Relaxed point defects in LiAl3As2Te2 (P-4m2)

Each is one defect in a periodic cell, named by the atoms that it adds and removes. Nearby atoms may have rearranged, and its site needn't be the most stable one. Unless it was free, the lattice is the bulk crystal's, which may come from another functional.

As in place of one Li atom (Al24As17Li7Te16, charge -1, atomic moments summing to 0.5 μB), relaxed in r2SCAN:
64
Lattice="8.2308 8.2308 0 -8.2308 8.2308 0 0 0 12.3211" pbc="T T T"
Li 4.079 4.096 0.001
Li 4.309 8.213 0.004
As 0.942 0.959 0.165
Li 0.078 3.644 0.199
Te -2.053 8.238 1.701
Te 2.164 8.22 1.746
Te 6.439 8.201 1.737
Te -2.08 4.095 1.763
Te -2.072 12.336 1.755
Te 2.019 12.333 1.785
Te 2.081 4.105 1.859
Te -5.861 8.183 2.204
Al -2.071 6.189 3.33
Al 2.066 6.187 3.395
Al 6.154 6.175 3.355
Al 6.177 10.246 3.354
Al -2.063 10.264 3.353
Al 2.053 10.258 3.374
Al 2.079 2.118 3.55
Al 2.013 14.262 3.541
As -0.026 6.187 4.74
As -0.039 2.066 4.806
As -4.094 6.142 4.793
As 4.111 6.184 4.761
As -4.058 10.318 4.849
As -0.011 10.256 4.755
As 4.109 10.269 4.759
As -0.07 14.35 4.82
Al -0.03 4.14 6.144
Al 4.076 8.212 6.14
Al 4.151 4.155 6.171
Al -4.112 8.212 6.165
Al -0.028 8.213 6.156
Al 8.201 8.216 6.154
Al -0.035 12.294 6.171
Al 4.111 12.333 6.155
As -2.089 4.128 7.524
As 2.056 4.166 7.486
As -6.186 8.205 7.505
As 2.02 8.219 7.547
As 6.117 8.171 7.498
As 2.029 12.33 7.534
As -2.064 8.197 7.572
As -2.064 12.318 7.568
Al 2.041 2.08 8.804
Al 6.039 10.247 8.787
Al -2.092 10.266 8.934
Al 2.003 10.28 8.925
Al -2.055 14.366 8.94
Al 1.982 14.392 8.93
Al -2.061 6.148 8.976
Al 2.014 6.171 8.958
Te -0.108 2.234 10.234
Te -4.167 6.134 10.528
Te 4.092 6.163 10.543
Te -4.184 10.31 10.483
Te 4.07 10.26 10.515
Te -0.052 14.606 10.541
Te -0.016 6.121 10.613
Te -0.042 10.335 10.559
Li -4.73 8.241 12.075
Li 0.064 8.247 12.315
Li 4.098 12.322 12.314
Li -0.02 12.493 12.254

Li in place of one Te atom (Al24As16Li9Te15, charge +1), loosely relaxed in r2SCAN:
64
Lattice="8.2308 8.2308 0 -8.2308 8.2308 0 0 0 12.3211" pbc="T T T"
Li -0.013 5.277 0.746
Li -0.011 14.571 1.393
Te -6.169 8.269 1.711
Te -2.068 8.258 1.678
Te 2.061 8.272 1.673
Te 6.155 8.265 1.734
Te -2.05 12.407 1.68
Te 2.071 12.41 1.673
Te -2.137 4.137 1.782
Te 2.138 4.153 1.752
Al 2.095 6.243 3.343
Al -2.032 10.317 3.314
Al 2.033 10.324 3.314
Al -2.052 2.091 3.395
Al 2.042 2.104 3.372
Al -6.087 6.189 3.375
Al -2.093 6.235 3.354
Al 6.085 6.188 3.386
As 0.001 2.093 4.74
As 0.004 6.276 4.672
As -4.096 10.325 4.71
As 0.001 10.334 4.722
As 4.086 10.327 4.727
As 0.002 14.389 4.655
As -4.098 6.232 4.791
As 4.093 6.219 4.795
Al 0.004 4.231 6.041
Al 0.004 16.431 6.049
Al -4.106 4.137 6.148
Al 4.101 4.128 6.148
Al 0.004 8.292 6.132
Al 0.001 12.368 6.135
Al -4.13 8.305 6.159
Al 4.13 8.299 6.159
As -2.004 4.157 7.455
As 2.006 4.155 7.463
As -6.231 8.274 7.478
As -2.064 8.275 7.525
As 2.067 8.272 7.53
As 6.234 8.274 7.473
As -2.062 12.399 7.537
As 2.06 12.398 7.541
Al -1.452 2.11 8.812
Al 1.458 2.108 8.82
Al -2.072 6.183 8.863
Al 2.061 6.181 8.87
Al -6.171 6.257 8.896
Al 6.158 6.258 8.894
Al -2.209 10.327 8.91
Al 2.207 10.326 8.912
Te -4.47 10.334 10.385
Te -0.006 10.286 10.434
Te 4.463 10.331 10.372
Te -0.011 5.957 10.469
Te -4.116 6.219 10.502
Te 4.101 6.22 10.505
Te -0.011 14.688 10.579
Li 0.002 0.598 12.124
Li 0.001 8.219 12.137
Li 0.021 12.322 12.096
Li -4.069 4.09 12.174
Li 4.129 8.349 12.188
Li -4.121 8.35 12.183
Li -4.121 12.317 12.172

Li in place of one Te atom (Al24As16Li9Te15, charge +3), relaxed in r2SCAN:
64
Lattice="8.2308 8.2308 0 -8.2308 8.2308 0 0 0 12.3211" pbc="T T T"
Li -0.011 5.519 0.898
Li -0.007 14.548 1.434
Te -2.102 4.117 1.737
Te 2.103 4.131 1.721
Te -2.019 8.224 1.686
Te 2.03 8.233 1.69
Te -6.136 8.263 1.725
Te 6.149 8.265 1.727
Te -2.032 12.413 1.694
Te 2.048 12.411 1.7
Al -2.078 6.186 3.339
Al 2.082 6.192 3.338
Al -2.008 10.305 3.301
Al 2.013 10.307 3.309
Al -2.069 2.095 3.368
Al 2.069 2.107 3.357
Al -6.101 6.195 3.384
Al 6.102 6.202 3.381
As 0.002 2.09 4.703
As 0.001 6.206 4.699
As -4.075 10.326 4.701
As -0.001 10.327 4.73
As 4.076 10.324 4.712
As -0.001 14.445 4.689
As -4.091 6.218 4.751
As 4.094 6.22 4.751
Al 0.003 4.142 6.05
Al 0.001 0.052 6.056
Al -4.071 8.275 6.099
Al 0.001 8.257 6.097
Al 4.07 8.275 6.108
Al -4.069 12.387 6.092
Al -0.001 12.392 6.103
Al 4.067 12.386 6.099
As -2.055 4.2 7.444
As 2.057 4.201 7.444
As -6.183 8.235 7.459
As 6.184 8.238 7.467
As -2.041 8.262 7.511
As 2.035 8.258 7.516
As -2.039 12.416 7.524
As 2.03 12.415 7.525
Al -5.765 10.342 8.542
Al 5.753 10.344 8.555
Al -6.17 6.23 8.938
Al -2.071 6.217 8.911
Al 2.053 6.214 8.917
Al 6.15 6.231 8.941
Al -2.045 10.331 8.856
Al 2.021 10.33 8.858
Te -0.014 5.861 10.486
Te -4.118 6.219 10.513
Te 4.095 6.218 10.519
Te -4.149 10.332 10.497
Te -0.018 10.302 10.483
Te 4.111 10.334 10.5
Te -0.011 14.762 10.582
Li 0.017 8.184 12.091
Li 0.027 12.381 12.089
Li 0.039 0.596 12.3
Li -4.103 4.188 12.262
Li 4.13 4.185 12.261
Li -4.078 8.247 12.264
Li 4.101 8.249 12.27

Li in place of one Te atom (Al24As16Li9Te15, charge -1), loosely relaxed in r2SCAN:
64
Lattice="8.2308 8.2308 0 -8.2308 8.2308 0 0 0 12.3211" pbc="T T T"
Li 0.027 14.772 1.154
Te -2.054 4.163 1.692
Te 1.993 4.166 1.692
Te -6.135 8.284 1.733
Te -2.032 8.295 1.725
Te 2.103 8.308 1.741
Te 6.223 8.314 1.671
Te -2.057 12.465 1.712
Te 2.061 12.455 1.745
Al -2.026 2.13 3.341
Al -2.045 6.213 3.328
Al 2.051 6.236 3.349
Al -2.042 10.362 3.334
Al 2.045 2.139 3.357
Al -6.104 6.247 3.434
Al 6.106 6.291 3.378
Al 2.069 10.355 3.369
As -0.008 6.235 4.726
As 4.144 10.344 4.742
As -4.102 10.354 4.72
As 0.003 10.363 4.732
As -0.017 14.476 4.718
As 0.001 2.117 4.753
As -4.049 6.187 4.787
As 4.097 6.255 4.784
Al 4.1 4.169 6.149
Al -4.115 8.281 6.128
Al -0.004 8.294 6.121
Al -0.008 12.418 6.127
Al -0.017 0.046 6.163
Al -4.044 4.12 6.216
Al -0.007 4.192 6.151
Al 4.174 8.327 6.214
As 2.049 4.14 7.505
As -6.166 8.289 7.481
As -2.062 8.299 7.516
As 2.042 8.292 7.513
As -2.062 12.412 7.532
As 2.044 12.392 7.516
As -1.991 4.087 7.63
As 6.232 8.393 7.645
Al -6.128 6.249 8.853
Al -2.034 6.209 8.868
Al 2.067 6.196 8.853
Al 6.161 6.273 8.886
Al -2.198 10.345 8.931
Al 2 10.337 8.931
Al 1.601 2.092 9.001
Al -1.612 2.182 9.433
Te 0.019 6.062 10.51
Te -4.093 6.24 10.499
Te 4.109 6.231 10.508
Te -4.307 10.348 10.452
Te -0.105 10.257 10.49
Te 4.039 10.364 10.472
Te 0.028 14.585 10.541
Li 0.07 0.807 11.159
Li -0.169 3.784 11.998
Li -4.123 4.136 12.232
Li 4.094 4.126 12.239
Li -4.063 8.344 12.223
Li 4.131 8.352 12.217
Li 0.028 12.264 12.187
Li 0.047 8.178 12.265

Li in place of one Te atom (Al24As16Li9Te15, charge +2, atomic moments summing to 0.3 μB), relaxed in r2SCAN:
64
Lattice="8.2308 8.2308 0 -8.2308 8.2308 0 0 0 12.3211" pbc="T T T"
Li -0.007 5.524 0.883
Li 0.004 14.535 1.413
Te -2.095 4.123 1.741
Te 2.1 4.142 1.728
Te -2.004 8.224 1.69
Te 2.048 8.237 1.696
Te -6.136 8.257 1.719
Te 6.178 8.269 1.715
Te -2.026 12.416 1.692
Te 2.055 12.415 1.701
Al -2.023 10.308 3.303
Al 2.012 10.311 3.313
Al -2.059 2.097 3.369
Al 2.066 2.105 3.352
Al -6.099 6.201 3.392
Al -2.085 6.192 3.351
Al 2.087 6.199 3.355
Al 6.101 6.206 3.381
As 0.005 2.091 4.714
As -0.005 6.212 4.701
As -4.088 10.326 4.688
As -0.01 10.327 4.73
As 4.079 10.325 4.703
As -0.006 14.441 4.686
As -4.093 6.235 4.766
As 4.102 6.207 4.763
Al 0.007 0.04 6.071
Al 0.009 4.153 6.067
Al -4.11 8.313 6.142
Al -0.016 8.258 6.112
Al 4.069 8.274 6.101
Al -4.105 12.353 6.133
Al -0.017 12.391 6.114
Al 4.066 12.389 6.092
As -2.064 4.201 7.444
As 2.033 4.213 7.461
As -6.209 8.218 7.476
As 6.176 8.235 7.464
As -2.059 8.258 7.522
As 2.032 8.262 7.512
As -2.055 12.415 7.533
As 2.026 12.403 7.52
Al -5.396 10.336 8.343
Al 5.735 10.342 8.535
Al -6.198 6.223 8.918
Al -2.084 6.216 8.912
Al 2.026 6.213 8.902
Al 6.141 6.227 8.935
Al -2.162 10.329 8.873
Al 2.025 10.327 8.86
Te -0.038 10.303 10.444
Te -0.03 5.896 10.499
Te -4.144 6.213 10.506
Te 4.075 6.225 10.508
Te 4.12 10.336 10.51
Te -4.158 10.334 10.6
Te -0.027 14.731 10.59
Li 0.036 8.224 12.095
Li 0.032 12.337 12.094
Li 0.038 0.578 12.246
Li -4.089 4.193 12.259
Li 4.132 4.21 12.27
Li -4.06 8.225 12.275
Li 4.12 8.244 12.268

Li in place of one As atom (Al24As15Li9Te16, charge +2), loosely relaxed in r2SCAN:
64
Lattice="8.2308 8.2308 0 -8.2308 8.2308 0 0 0 12.3211" pbc="T T T"
Li -4.102 4.104 0.039
Li -0.062 4.082 0
Li 4.13 8.247 0.031
Te 2.003 8.209 1.761
Te -2.176 8.35 1.845
Te -2.19 12.209 1.845
Te 1.993 12.375 1.76
Te -2.046 4.04 1.936
Te 1.922 3.96 1.943
Te 6.187 8.281 1.914
Te -6.293 8.391 1.931
Al -4.494 10.301 2.467
Al 2.149 10.291 3.348
Al -2.136 6.172 3.417
Al 2.047 6.172 3.398
Al 6.095 6.164 3.415
Al 2.046 14.412 3.398
Al -1.807 10.278 3.618
Al -1.939 2.03 3.729
Li 0.99 2.05 3.751
As -0.045 6.195 4.748
As -0.047 14.389 4.748
As -4.169 6.163 4.798
As 4.063 6.184 4.796
As -3.942 10.288 4.839
As 4.106 10.285 4.841
As 0.208 10.29 4.877
Al 8.087 8.213 6.131
Al 4.094 4.144 6.163
Al -0.123 4.18 6.176
Al -4.144 8.204 6.166
Al -0.011 8.213 6.226
Al 4.035 8.231 6.202
Al 4.037 12.345 6.198
Al -0.009 12.37 6.224
As 1.988 4.076 7.487
As -6.263 8.273 7.47
As -2.134 4.106 7.566
As -2.101 8.232 7.562
As 2.013 8.212 7.61
As 6.099 8.24 7.561
As -2.098 12.347 7.562
As 2.016 12.365 7.607
Al 1.97 2.053 8.916
Al 1.992 6.143 8.942
Al -2.087 6.184 8.946
Al 6.146 6.167 8.944
Al 1.991 14.44 8.931
Al -2.112 10.289 8.95
Al 2.004 10.29 8.978
Al 6.108 10.286 8.96
Te -0.061 2.057 10.547
Te -4.163 6.165 10.527
Te 4.071 6.183 10.529
Te -4.207 10.291 10.536
Te -0.051 6.146 10.57
Te -0.072 10.286 10.56
Te 4.063 10.293 10.575
Te -0.048 14.429 10.565
Li 3.891 4.158 12.261
Li -4.317 8.193 12.259
Li -0.075 8.238 12.296
Li 8.183 8.261 12.317
Li -0.083 12.337 12.29

Li in place of one As atom (Al24As15Li9Te16, charge +4), loosely relaxed in r2SCAN:
64
Lattice="8.2308 8.2308 0 -8.2308 8.2308 0 0 0 12.3211" pbc="T T T"
Li 3.895 8.19 0.032
Li -3.856 12.352 0.008
Te 2.285 3.841 1.834
Te -1.742 4.325 1.756
Te -6.477 8.043 1.802
Te 1.793 8.073 1.836
Te 5.98 8.502 1.838
Te -1.773 12.505 1.824
Te -2.408 8.523 1.907
Te 2.428 12.061 1.905
Li 0.023 2.077 2.205
Al -4.855 9.828 2.721
Al 4.903 10.747 2.738
Al 2.098 6.02 3.422
Al 6.137 6.32 3.421
Al -2.108 6.312 3.46
Al 2.098 14.256 3.462
Al 1.94 10.054 3.571
Al -1.932 10.535 3.572
As -4.121 6.173 4.833
As 0.001 6.23 4.77
As 4.116 6.176 4.797
As -0.008 14.332 4.779
As -3.997 10.307 4.904
As 0.002 10.289 4.949
As 3.998 10.28 4.91
Al 4.081 4.163 6.206
Al -4.031 8.218 6.218
Al 4.139 8.19 6.205
Al 4.023 12.365 6.227
Al 0.023 8.232 6.276
Al -0.037 12.338 6.288
Al -0.077 4.574 6.517
Al 0.058 15.996 6.518
As -2.15 4.066 7.616
As 2.034 4.144 7.604
As -2.036 8.187 7.632
As 6.179 8.202 7.609
As -6.098 8.28 7.606
As 2.1 8.25 7.597
As -2.122 12.325 7.606
As 2.021 12.391 7.635
Al 2.029 2.094 9.012
Al -6.174 6.194 9.011
Al -2.089 6.152 9.013
Al 2.066 6.23 9.01
Al -2.072 10.269 8.99
Al 2.044 10.306 8.985
Al 6.171 10.251 9.018
Al -2.096 14.348 9.012
Te -0.015 2.072 10.615
Te -4.134 6.156 10.607
Te -0.019 6.229 10.578
Te 4.097 6.156 10.615
Te 4.101 10.236 10.585
Te -4.141 10.299 10.587
Te -0.014 10.308 10.58
Te -0.018 14.381 10.58
Li -3.795 4.094 12.199
Li 0.426 4.184 12.163
Li -4.42 8.206 12.229
Li 7.899 8.192 12.198
Li -0.275 8.286 12.316
Li 0.328 12.33 12.3

Li in place of one As atom (Al24As15Li9Te16, charge -2), loosely relaxed in r2SCAN:
64
Lattice="8.2308 8.2308 0 -8.2308 8.2308 0 0 0 12.3211" pbc="T T T"
Li 0.057 8.227 0.005
Li 0.054 12.349 0.008
Li -3.886 4.093 0.145
Li -0.121 4.155 0.064
Li 8.113 8.193 0.065
Li 4.349 8.256 0.147
Te 2.115 4.203 1.595
Te -6.112 8.136 1.592
Te -2.051 8.232 1.735
Te -2.055 12.352 1.735
Te 2.126 8.268 1.759
Te 2.124 12.309 1.761
Te -1.91 3.922 2.088
Te 6.329 8.433 2.097
Al 1.84 2.053 3.122
Al -2.076 6.146 3.346
Al 2.027 6.175 3.33
Al -2.087 10.291 3.349
Al 2.028 14.401 3.332
Al 6.157 6.204 3.351
Al 2.17 10.288 3.461
Al -0.6 2.052 4.201
As -4.228 10.288 4.646
As -4.162 6.169 4.748
As 4.067 6.178 4.749
As -0.035 6.273 4.736
As -0.017 10.288 4.721
As -0.033 14.304 4.739
As 4.232 10.29 4.75
Li 1.543 2.06 5.755
Al -0.275 4.096 5.897
Al 7.961 8.248 5.904
Al 4.021 4.106 6.088
Al -4.208 8.24 6.089
Al -0.049 8.273 6.136
Al 4.02 8.293 6.123
Al -0.049 12.303 6.136
Al 4.02 12.286 6.123
As 1.893 4.096 7.44
As -6.336 8.249 7.444
As -2.171 4.156 7.532
As -2.147 8.242 7.493
As 6.06 8.189 7.533
As -2.148 12.335 7.492
As 1.978 8.224 7.558
As 1.979 12.354 7.558
Al 1.925 2.059 8.887
Al 1.924 6.146 8.893
Al -2.187 6.187 8.899
Al 6.043 6.158 8.9
Al -2.141 10.289 8.875
Al 2.001 10.289 8.944
Al 6.087 10.288 8.873
Al 1.924 14.43 8.896
Te -0.106 2.059 10.54
Te -4.242 6.163 10.53
Te -0.13 6.17 10.524
Te 3.987 6.183 10.529
Te -4.214 10.292 10.473
Te -0.098 10.289 10.531
Te -0.131 14.405 10.526
Te 4.069 10.287 10.568
Li -4.046 8.237 12.234
Li -4.051 12.343 12.237

Li in place of one As atom (Al24As15Li9Te16, charge -4), loosely relaxed in r2SCAN:
64
Lattice="8.2308 8.2308 0 -8.2308 8.2308 0 0 0 12.3211" pbc="T T T"
Li -4.028 4.126 0.039
Li 0.041 4.151 0.048
Li -8.189 8.193 0.047
Li -4.113 8.234 0.028
Li 0.029 8.206 0.001
Li 4.2 8.221 0.039
Li -4.111 12.347 0.029
Li 0.031 12.367 0
Te -2.014 4.062 1.802
Te 2.099 4.082 1.785
Te -2.03 8.233 1.776
Te 2.089 8.245 1.768
Te -6.133 8.265 1.786
Te 6.217 8.284 1.801
Te -2.027 12.342 1.777
Te 2.092 12.332 1.767
Al -1.981 6.123 3.368
Al 2.053 6.139 3.355
Al -6.177 6.207 3.355
Al -2.096 10.287 3.42
Al 2.093 10.288 3.421
Al -1.98 14.454 3.366
Al -1.118 2.057 3.643
Al 1.551 2.057 3.778
As -4.084 6.177 4.743
As 4.147 6.168 4.741
As -4.181 10.289 4.725
As 4.195 10.289 4.68
As 0.04 6.095 4.794
As 0.004 10.289 4.767
As 0.04 14.483 4.794
Al 0.188 0.586 5.676
Al 0.192 3.524 5.673
Li -2.029 2.064 6.089
Al 0.023 8.18 6.104
Al 4.127 8.246 6.123
Al -4.109 8.258 6.132
Al -4.11 12.319 6.133
Al 4.125 12.331 6.127
Al 0.022 12.397 6.104
As -1.982 4.114 7.477
As 2.046 4.11 7.476
As -6.185 8.236 7.475
As -2.034 8.222 7.52
As 2.066 8.223 7.531
As 6.251 8.236 7.475
As -2.034 12.357 7.519
As 2.064 12.356 7.533
Al -6.142 10.289 8.846
Al -2.042 2.059 8.921
Al -2.09 6.137 8.88
Al 2.054 6.13 8.875
Al -6.177 6.218 8.877
Al 6.143 6.212 8.878
Al -2.044 10.289 8.893
Al 2.08 10.288 8.899
Te 0.037 2.056 10.528
Te -4.139 6.175 10.544
Te -0.022 6.166 10.5
Te 4.094 6.174 10.541
Te -4.093 10.292 10.524
Te 0.015 10.287 10.527
Te -0.022 14.409 10.502
Te 4.115 10.288 10.552

Li in place of one As atom (Al24As15Li9Te16, charge +1, atomic moments summing to 0.4 μB), loosely relaxed in r2SCAN:
64
Lattice="8.2308 8.2308 0 -8.2308 8.2308 0 0 0 12.3211" pbc="T T T"
Li -0.075 4.098 0.02
Li 3.945 4.139 0.018
Li -4.282 8.204 0.021
Li -0.064 8.221 0.005
Li 4.12 8.231 0.044
Li 8.165 8.242 0.011
Li -0.061 12.356 0.003
Li -4.094 4.121 0.056
Te -2.14 8.232 1.833
Te 2.014 8.225 1.782
Te -2.14 12.321 1.829
Te 2.02 12.356 1.781
Te 1.899 4.048 1.91
Te -6.335 8.302 1.909
Te 6.166 8.298 1.92
Te -2.049 4.001 1.96
Al -4.52 10.291 2.259
Al -2.095 6.142 3.429
Al 2.052 6.179 3.408
Al 6.142 6.183 3.422
Al 2.133 10.29 3.376
Al 2.042 14.401 3.41
Al -1.885 10.279 3.508
Al -1.93 2.005 3.743
Li 1.109 2.057 3.733
As -4.036 10.289 4.731
As -4.153 6.163 4.799
As -0.027 6.197 4.786
As 4.084 6.186 4.797
As 0.131 10.292 4.836
As -0.033 14.395 4.789
As 4.103 10.281 4.86
Al 4.095 4.109 6.117
Al -4.148 8.241 6.122
Al 8.088 8.25 6.118
Al -0.108 4.2 6.214
Al -0.025 8.238 6.226
Al 4.037 8.224 6.212
Al 4.041 12.349 6.201
Al -0.024 12.352 6.222
As 2.007 4.07 7.494
As -6.258 8.285 7.462
As -2.135 4.103 7.581
As -2.118 8.244 7.555
As 2.007 8.222 7.613
As 6.103 8.245 7.57
As -2.114 12.334 7.556
As 2.011 12.356 7.605
Al 1.985 2.05 8.922
Al 1.998 6.143 8.937
Al -2.104 6.195 8.943
Al 6.133 6.159 8.933
Al 1.987 14.446 8.914
Al -2.132 10.289 8.962
Al 1.996 10.292 8.994
Al 6.108 10.283 8.979
Te -4.177 6.189 10.528
Te 4.07 6.159 10.536
Te -0.054 14.425 10.547
Te -0.054 2.057 10.556
Te -0.055 6.15 10.554
Te -4.215 10.285 10.557
Te -0.085 10.287 10.578
Te 4.058 10.295 10.597

Li in place of one As atom (Al24As15Li9Te16, charge +3, atomic moments summing to 0.3 μB), loosely relaxed in r2SCAN:
64
Lattice="8.2308 8.2308 0 -8.2308 8.2308 0 0 0 12.3211" pbc="T T T"
Li -0.164 8.275 0.03
Li 0.209 12.319 0.017
Li -3.997 12.353 0.043
Li 4.024 8.205 0.056
Te 2.132 3.966 1.847
Te -1.822 4.225 1.774
Te -6.385 8.137 1.804
Te -1.905 12.403 1.839
Te 1.918 8.175 1.852
Te -2.274 8.407 1.901
Te 6.119 8.388 1.852
Te 2.295 12.18 1.898
Li 0.027 2.069 2.336
Al -4.762 10.018 2.591
Al 4.819 10.573 2.625
Al 2.085 6.1 3.421
Al -2.089 6.244 3.44
Al 6.145 6.244 3.417
Al 2.091 14.334 3.446
Al 1.957 10.162 3.578
Al -1.943 10.425 3.579
As -4.114 6.173 4.814
As -0.001 6.242 4.778
As 4.115 6.174 4.792
As -0.006 14.331 4.777
As -4.028 10.298 4.873
As 4.033 10.285 4.888
As 0.004 10.289 4.961
Al 4.103 4.149 6.182
Al -4.057 8.217 6.189
Al 4.122 8.196 6.188
Al 4.049 12.366 6.2
Al 0.009 8.225 6.286
Al -0.023 12.35 6.29
Al -0.043 4.609 6.537
Al 0.027 15.971 6.529
As -2.136 4.088 7.609
As 2.065 4.122 7.602
As -2.065 8.205 7.625
As 2.094 8.233 7.599
As 6.151 8.216 7.613
As -6.112 8.255 7.597
As -2.114 12.341 7.607
As 2.047 12.372 7.624
Al 2.04 2.069 8.999
Al 6.122 6.135 9.015
Al -6.171 6.177 9.004
Al -2.097 6.168 9.006
Al 2.073 6.206 9.004
Al -2.082 10.281 8.991
Al 2.051 10.293 8.983
Al 6.161 10.272 9.008
Te -0.015 2.062 10.591
Te -4.137 6.163 10.616
Te -0.019 6.228 10.566
Te 4.092 6.161 10.635
Te -4.147 10.297 10.601
Te -0.015 10.296 10.574
Te 4.102 10.254 10.598
Te -0.022 14.367 10.573
Li 0.283 4.175 12.166
Li 8.03 8.186 12.201
Li -3.886 4.108 12.258
Li -4.305 8.204 12.285

Li in place of one As atom (Al24As15Li9Te16, charge -1, atomic moments summing to 0.4 μB), loosely relaxed in r2SCAN:
64
Lattice="8.2308 8.2308 0 -8.2308 8.2308 0 0 0 12.3211" pbc="T T T"
Li -3.889 4.08 0.147
Li -0.127 4.156 0.063
Li 8.106 8.192 0.063
Li 4.342 8.269 0.144
Te 2.122 4.214 1.564
Te -6.106 8.13 1.564
Te -2.041 8.208 1.732
Te -2.044 12.37 1.734
Te 2.128 8.256 1.753
Te 2.125 12.321 1.754
Te -1.876 3.916 2.159
Te 6.354 8.43 2.158
Al 1.89 2.056 3.065
Al 2.038 6.163 3.317
Al -2.069 10.288 3.329
Al 2.039 14.412 3.318
Al -2.076 6.167 3.39
Al 6.155 6.18 3.391
Al 2.161 10.288 3.445
Al -0.623 2.057 4.027
As -4.219 10.288 4.62
As -0.019 6.222 4.745
As -0.014 10.288 4.722
As -0.019 14.354 4.745
As -4.172 6.171 4.752
As 4.058 6.175 4.752
As 4.212 10.288 4.763
Li 1.576 2.059 5.732
Al -0.272 4.1 6.008
Al 7.96 8.246 6.008
Al 4.028 4.1 6.074
Al -4.203 8.245 6.075
Al -0.057 8.26 6.138
Al 3.997 8.285 6.128
Al -0.057 12.316 6.138
Al 3.997 12.291 6.128
As 1.901 4.075 7.442
As -6.33 8.271 7.443
As -2.194 4.137 7.549
As -2.153 8.248 7.488
As 6.038 8.208 7.549
As -2.153 12.329 7.487
As 1.962 8.235 7.56
As 1.962 12.344 7.559
Al 1.921 2.058 8.911
Al 6.041 6.147 8.891
Al -2.19 6.198 8.891
Al 1.919 6.156 8.888
Al -2.141 10.289 8.879
Al 6.081 10.288 8.909
Al 1.918 14.421 8.889
Al 1.982 10.29 8.96
Te -4.245 6.16 10.51
Te -0.134 6.165 10.507
Te 3.986 6.186 10.51
Te -4.213 10.291 10.471
Te -0.112 10.29 10.538
Te -0.137 14.413 10.508
Te -0.11 2.058 10.553
Te 4.056 10.292 10.58
Li -4.026 8.231 12.215
Li -4.029 12.349 12.217
Li 0.06 8.22 12.314
Li 0.057 12.359 12.316

Li in place of one As atom (Al24As15Li9Te16, charge -3, atomic moments summing to 0.4 μB), loosely relaxed in r2SCAN:
64
Lattice="8.2308 8.2308 0 -8.2308 8.2308 0 0 0 12.3211" pbc="T T T"
Li -4.129 8.252 0.001
Li -4.128 12.324 0.001
Li -3.957 4.134 0.053
Li 0.049 4.149 0.072
Li -8.182 8.195 0.073
Li 4.272 8.215 0.056
Te -2.027 8.236 1.734
Te -2.026 12.344 1.734
Te 2.128 12.323 1.748
Te 2.113 4.068 1.809
Te -6.119 8.276 1.809
Te 2.126 8.256 1.75
Te -1.957 4.013 1.89
Te 6.273 8.333 1.89
Al -1.994 6.145 3.339
Al -6.147 6.188 3.334
Al 2.083 6.157 3.333
Al -1.995 14.433 3.339
Al -2.088 10.29 3.377
Al 2.123 10.29 3.421
Al -1.064 2.057 3.842
Al 1.628 2.058 3.765
As -4.077 6.175 4.738
As 0.042 6.177 4.746
As 4.152 6.17 4.739
As -4.156 10.29 4.724
As 0.007 10.288 4.744
As 4.232 10.288 4.688
As 0.041 14.402 4.745
Al 0.072 0.332 5.662
Al 0.07 3.786 5.665
Al 0.017 8.216 6.116
Al 4.121 8.245 6.123
Al -4.112 8.254 6.116
Al -4.112 12.324 6.119
Al 4.121 12.33 6.122
Al 0.017 12.361 6.113
Li -2.041 2.056 6.192
As 2.002 4.099 7.42
As -6.228 8.249 7.418
As -1.993 4.129 7.497
As -2.047 8.224 7.518
As 2.061 8.227 7.532
As 6.238 8.215 7.498
As -2.045 12.354 7.517
As 2.06 12.352 7.531
Al 2.036 2.058 8.813
Al 2.018 6.124 8.856
Al -6.213 6.224 8.853
Al -2.087 6.159 8.901
Al 6.142 6.187 8.902
Al -2.06 10.289 8.89
Al 2.073 10.29 8.911
Al -2.042 2.057 8.955
Te 0.036 2.055 10.543
Te -4.161 6.188 10.517
Te -0.025 6.163 10.515
Te 4.069 6.16 10.521
Te -4.142 10.288 10.475
Te -0.002 10.288 10.521
Te -0.025 14.415 10.513
Te 4.115 10.288 10.565
Li 0.059 8.218 12.315
Li 0.061 12.36 12.314

Li in place of one Al atom (Al23As16Li9Te16, charge -2), relaxed in r2SCAN:
64
Lattice="8.2308 8.2308 0 -8.2308 8.2308 0 0 0 12.3211" pbc="T T T"
Li -4.122 4.124 0.029
Li -0.008 4.141 0.025
Li 4.123 4.143 0.03
Li -4.108 8.202 0.032
Li 0.016 8.219 0.033
Li 4.11 8.219 0.031
Li 0.014 12.363 0.035
Li -0.007 16.442 0.023
Te 2.05 4.206 1.654
Te -6.181 8.14 1.656
Te -2.079 4.104 1.807
Te -2.041 8.242 1.809
Te 6.154 8.241 1.807
Te 2.057 8.266 1.808
Te -2.044 12.336 1.811
Te 2.058 12.31 1.807
Li -6.152 10.289 3.221
Al 2.057 6.119 3.316
Al -6.173 6.226 3.316
Al -2.058 6.173 3.405
Al 6.174 6.174 3.407
Al 2.059 10.288 3.425
Al -2.034 2.057 3.467
Al -2.076 10.288 3.471
As 0.029 2.058 4.731
As -4.132 10.29 4.748
As -4.131 6.19 4.774
As 0.015 6.163 4.773
As 4.1 6.157 4.773
As 0.016 10.288 4.807
As 4.103 10.289 4.804
As 0.016 14.414 4.773
Al -0.011 0.061 6.117
Al -0.01 4.055 6.117
Al -4.103 8.291 6.128
Al -4.102 12.289 6.128
Al -4.119 4.134 6.159
Al 0.003 8.214 6.165
Al 4.113 8.213 6.159
Al 0.002 12.362 6.165
As -2.058 4.122 7.541
As 2.055 4.108 7.534
As -6.178 8.24 7.533
As 6.172 8.226 7.543
As -2.059 8.225 7.551
As 2.058 8.223 7.562
As -2.059 12.352 7.552
As 2.057 12.355 7.563
Al 2.047 2.058 8.926
Al 2.046 6.149 8.929
Al -6.184 6.198 8.929
Al -2.069 6.17 8.922
Al 6.162 6.177 8.922
Al -2.071 10.288 8.929
Al 2.046 10.289 8.939
Al 6.164 10.289 8.917
Te -0.023 2.06 10.545
Te -4.122 6.171 10.54
Te -0.022 6.174 10.541
Te 4.108 6.175 10.539
Te -0.022 14.406 10.541
Te -4.126 10.286 10.554
Te -0.015 10.292 10.56
Te 4.105 10.285 10.551
